Relaxed crystal structures

Pt3SnBi2 (Cmcm), relaxed in r2SCAN+rVV10:
{"group": "Cmcm", "cell": {"a": 12.875, "b": 7.376, "c": 5.519}, "sites": [["Pt", "4a", 0, 0, 0], ["Pt", "8e", 0.3453, 0, 0], ["Sn", "4c", 0, 0.3292, 0.25], ["Bi", "8g", 0.1685, 0.8351, 0.25]]}

Na5SnBi4 (P4/mmm), relaxed in r2SCAN+rVV10:
{"group": "P4/mmm", "cell": {"a": 3.363, "c": 24.154}, "sites": [["Na", "1a", 0, 0, 0], ["Na", "2g", 0, 0, 0.2005], ["Na", "2g", 0, 0, 0.4009], ["Sn", "1d", 0.5, 0.5, 0.5], ["Bi", "2h", 0.5, 0.5, 0.1004], ["Bi", "2h", 0.5, 0.5, 0.3008]]}

La4SnBi2 (I-42d), relaxed in r2SCAN+rVV10:
{"group": "I-42d", "cell": {"a": 9.815, "c": 9.87}, "sites": [["La", "16e", 0.069, 0.1826, 0.3006], ["Sn", "4a", 0, 0, 0], ["Bi", "8d", 0.3783, 0.25, 0.125]]}

LaSnBi (Cmcm), relaxed in r2SCAN+rVV10:
{"group": "Cmcm", "cell": {"a": 4.646, "b": 17.955, "c": 4.469}, "sites": [["La", "4c", 0, 0.1041, 0.25], ["Sn", "4c", 0, 0.4478, 0.25], ["Bi", "4c", 0, 0.749, 0.25]]}
